Relaxed surfaces of MgSc3Au4 (Im-3m)

Miller indices refer to the conventional cell with roughly a = 6.7 Å. A slab's termination, or an adsorbate's site, needn't be the most stable one. Unless it was free, the lattice is the bulk crystal's, which may come from another functional.

A (110) slab (12 Au, 3 Mg and 9 Sc atoms), relaxed in r2SCAN+rVV10 with the first 8 atoms held:
24
Lattice="5.7924 0 0 -1.9308 5.4611 0 0 0 26.7236" pbc="T T F"
Au 0.965 1.365 12.179
Sc 3.862 1.365 12.179
Sc 0 4.096 12.179
Au 2.896 4.096 12.179
Mg 0 0 14.544
Au 2.896 0 14.544
Au -0.965 2.731 14.544
Sc 1.931 2.731 14.544
Sc 3.895 1.342 7.413
Sc -0.033 4.119 7.413
Au 1.012 1.431 7.636
Au 2.849 4.03 7.636
Sc 0 0 9.808
Au 2.896 0 9.764
Au -0.965 2.731 9.764
Mg 1.931 2.731 9.9
Au 0.9 1.273 16.914
Sc 3.824 1.392 16.913
Sc 0.037 4.07 16.913
Au 2.962 4.188 16.914
Au 2.896 0 19.11
Au -0.965 2.731 19.11
Mg 1.931 2.731 19.215
Sc 0 0 19.334

A (211) slab (16 Au, 4 Mg and 12 Sc atoms), relaxed in r2SCAN+rVV10 with the first 16 atoms held:
32
Lattice="5.7924 0 0 0 9.4589 0 0 0 24.4569" pbc="T T F"
Au 0.965 0 10.181
Mg 3.862 0 10.181
Au 0.965 4.729 10.181
Sc 3.862 4.729 10.181
Sc 1.931 2.365 11.546
Au 4.827 2.365 11.546
Sc 1.931 7.094 11.546
Au 4.827 7.094 11.546
Sc 0 0 12.911
Au 2.896 0 12.911
Mg 0 4.729 12.911
Au 2.896 4.729 12.911
Au 0.965 2.365 14.276
Sc 3.862 2.365 14.276
Au 0.965 7.094 14.276
Sc 3.862 7.094 14.276
Sc 2.004 0 7.502
Mg 1.954 4.729 7.57
Au 4.782 4.729 7.632
Au 4.877 0 7.658
Sc 5.724 2.363 8.745
Sc 5.724 7.096 8.745
Au 2.795 2.331 8.83
Au 2.795 7.128 8.83
Mg 1.908 0 15.632
Au 5.039 4.729 15.607
Au 4.846 0 15.671
Sc 2.063 4.729 15.762
Au 2.849 2.293 16.798
Au 2.849 7.165 16.798
Sc 5.734 2.362 16.943
Sc 5.734 7.096 16.943

A (321) slab (24 Au, 6 Mg and 18 Sc atoms), relaxed in r2SCAN+rVV10 with the first 16 atoms held:
48
Lattice="5.7924 0 0 -1.9308 14.4487 0 0 0 24.7316" pbc="T T F"
Au 0.965 3.612 11.025
Sc 3.862 3.612 11.025
Sc 0 10.837 11.025
Au 2.896 10.837 11.025
Sc 1.931 1.032 11.919
Au 4.827 1.032 11.919
Au 0.965 8.256 11.919
Mg 3.862 8.256 11.919
Sc 1.931 5.676 12.813
Au 4.827 5.676 12.813
Au 0.965 12.901 12.813
Sc 3.862 12.901 12.813
Mg 0 3.096 13.706
Au 2.896 3.096 13.706
Au -0.965 10.32 13.706
Sc 1.931 10.32 13.706
Sc 3.937 6.738 7.531
Sc 0.144 13.972 7.529
Au 1.064 6.534 7.653
Au 3.023 13.787 7.714
Sc 3.99 11.28 8.331
Mg 2.024 4.03 8.373
Au 4.888 4.246 8.509
Au 1.09 11.543 8.534
Sc -0.078 1.572 9.141
Sc 1.771 8.833 9.082
Au 2.803 1.528 9.286
Au 4.62 8.735 9.307
Au -0.862 13.407 10.126
Sc 0.046 6.216 10.155
Au 2.979 6.235 10.166
Mg 2.01 13.457 10.252
Au 2.929 7.783 14.469
Sc 3.806 0.499 14.568
Au 0.882 0.574 14.598
Sc -0.012 7.729 14.599
Au 1.083 5.144 15.433
Mg 0.043 12.334 15.544
Au 2.939 12.379 15.474
Sc 3.97 5.112 15.596
Au 4.78 2.447 16.226
Au 0.933 9.724 16.226
Sc 1.857 2.619 16.412
Sc 3.81 9.85 16.405
Au 2.795 0.076 17.049
Mg 1.907 7.197 17.097
Au 4.8 7.336 17.096
Sc 3.778 14.378 17.191

A (111) slab (24 Au, 6 Mg and 18 Sc atoms), relaxed in r2SCAN+rVV10 with the first 20 atoms held:
48
Lattice="9.4589 0 0 4.7294 8.1916 0 0 0 26.4847" pbc="T T F"
Au 0 0 11.312
Au 4.729 0 11.312
Au 2.365 4.096 11.312
Au 7.094 4.096 11.312
Sc 2.365 1.365 12.277
Sc 7.094 1.365 12.277
Sc 4.729 5.461 12.277
Mg 9.459 5.461 12.277
Au 4.729 2.731 13.242
Au 9.459 2.731 13.242
Au 7.094 6.826 13.242
Au 11.824 6.826 13.242
Mg 0 0 14.208
Sc 4.729 0 14.208
Sc 2.365 4.096 14.208
Sc 7.094 4.096 14.208
Au 2.365 1.365 15.173
Au 7.094 1.365 15.173
Au 4.729 5.461 15.173
Au 9.459 5.461 15.173
Au 7.064 6.845 7.784
Au 11.854 6.845 7.784
Sc 4.729 0.041 8.419
Mg 9.459 0.02 8.484
Sc 2.398 4.081 8.475
Sc 7.061 4.081 8.475
Au 9.459 5.391 9.326
Au 2.386 1.418 9.436
Au 7.073 1.418 9.436
Au 4.729 5.377 9.445
Mg 4.729 2.713 10.344
Sc 9.459 2.735 10.318
Sc 7.116 6.818 10.388
Sc 11.802 6.818 10.388
Mg 4.729 2.719 15.976
Sc 9.459 2.714 16.103
Sc 7.089 6.842 16.161
Sc 11.828 6.842 16.161
Au 4.729 0.014 17.04
Au 2.417 4.113 17.043
Au 7.042 4.113 17.043
Au 4.729 8.143 17.11
Sc 4.729 5.469 18.01
Mg 9.459 5.512 17.966
Sc 2.344 1.366 18.077
Sc 7.115 1.366 18.077
Au 4.729 2.728 18.59
Au 9.459 2.834 18.706
